Relaxed surfaces of BaAuSi (P213)

Miller indices refer to the conventional cell with roughly a = 6.7 Å. A slab's termination, or an adsorbate's site, needn't be the most stable one. Unless it was free, the lattice is the bulk crystal's, which may come from another functional.

A (110) slab (12 Au, 12 Ba and 12 Si atoms), relaxed in PBEsol:
36
Lattice="6.7505 0 0 0 9.5467 0 0 0 29.8602" pbc="T T F"
Ba 4.191 7.031 8.067
Ba 2.488 1.438 8.883
Si 4.487 3.984 9.036
Au 0.654 8.163 9.223
Si 5.537 0.078 9.626
Au 6.059 2.413 9.949
Au 2.71 4.746 10.477
Si 2.284 7.132 10.633
Ba 6.036 5.833 11.313
Au 4.061 8.662 11.324
Si 1.129 3.148 11.373
Ba 0.775 0.009 12.461
Ba 4.159 2.405 12.637
Ba 2.63 6.092 13.725
Si 4.512 8.784 13.717
Au 0.685 3.318 13.76
Si 5.642 4.789 14.505
Au 6.096 7.178 14.656
Au 2.721 9.529 15.204
Si 2.266 2.371 15.355
Ba 6.005 1.068 16.135
Au 4.06 3.842 16.1
Si 1.137 7.923 16.143
Ba 0.784 4.755 17.224
Ba 4.15 7.151 17.399
Ba 2.66 1.327 18.548
Si 4.504 4.012 18.487
Au 0.686 8.044 18.536
Si 5.659 0.028 19.227
Au 6.085 2.414 19.383
Au 2.684 4.747 19.911
Si 2.162 7.082 20.234
Au 4.029 8.544 20.637
Si 1.112 3.176 20.824
Ba 5.863 5.722 20.977
Ba 0.816 0.129 21.793

A (210) slab (16 Au, 16 Ba and 16 Si atoms), relaxed in PBEsol:
48
Lattice="6.7505 0 0 0 15.0947 0 0 0 27.2808" pbc="T T F"
Si 0.924 5.748 8.536
Au 2.35 7.663 8.613
Au 0.716 11.316 8.551
Ba 0.847 2.504 8.705
Si 2.67 10.019 8.831
Ba 2.7 13.901 8.773
Ba 5.821 8.54 9.105
Si 5.632 12.649 9.255
Si 4.472 1.572 9.539
Ba 4.128 4.866 9.504
Au 6.068 14.868 10.034
Au 4.088 11.181 10.412
Au 0.658 5.308 10.91
Au 2.742 1.784 11.253
Si 1.155 15.049 11.62
Ba 2.595 8.024 11.76
Ba 0.817 11.682 11.793
Si 5.62 6.557 11.994
Si 2.258 3.995 12.175
Ba 5.98 2.547 12.449
Si 4.494 10.573 12.714
Ba 4.16 13.932 12.65
Au 6.082 8.747 12.933
Au 4.058 5.187 13.321
Au 0.683 14.436 13.96
Au 2.707 10.876 14.348
Ba 0.785 5.691 14.631
Si 1.119 9.05 14.566
Ba 2.605 1.981 14.832
Si 5.633 0.533 15.106
Si 2.245 13.066 15.286
Ba 4.192 7.941 15.487
Ba 5.971 11.599 15.52
Si 4.53 4.574 15.66
Au 6.117 2.745 16.028
Au 4.033 14.315 16.37
Au 0.713 8.442 16.868
Au 2.693 4.755 17.246
Si 1.097 2.957 17.742
Ba 0.753 14.757 17.776
Si 2.257 6.974 18.026
Ba 2.446 11.083 18.176
Si 6.045 9.604 18.449
Ba 6.075 5.722 18.508
Ba 4.222 2.024 18.576
Au 4.091 8.307 18.73
Au 5.725 11.96 18.668
Si 4.299 13.875 18.745

A (100) slab (8 Au, 8 Ba and 8 Si atoms), relaxed in PBEsol:
24
Lattice="6.7505 0 0 0 6.7505 0 0 0 27.9708" pbc="T T F"
Ba 2.476 5.821 7.949
Au 6.359 0.622 8.284
Si 1.279 2.312 8.302
Si 5.537 5.501 9.515
Ba 4.164 2.541 9.774
Au 0.64 3.976 9.968
Au 3.976 6.052 11.281
Ba 0.791 0.757 11.457
Si 2.204 4.488 11.769
Si 4.461 1.106 12.827
Ba 5.931 4.145 13.177
Au 2.696 2.71 13.355
Au 6.071 0.665 14.616
Ba 2.556 5.981 14.793
Si 1.085 2.269 15.143
Si 5.579 5.638 16.202
Ba 4.167 2.618 16.513
Au 0.601 4.073 16.69
Au 4.015 6.149 18.003
Ba 0.788 0.834 18.197
Si 2.162 4.625 18.456
Si 4.654 1.063 19.668
Au 2.984 2.753 19.687
Ba 5.852 4.305 20.022
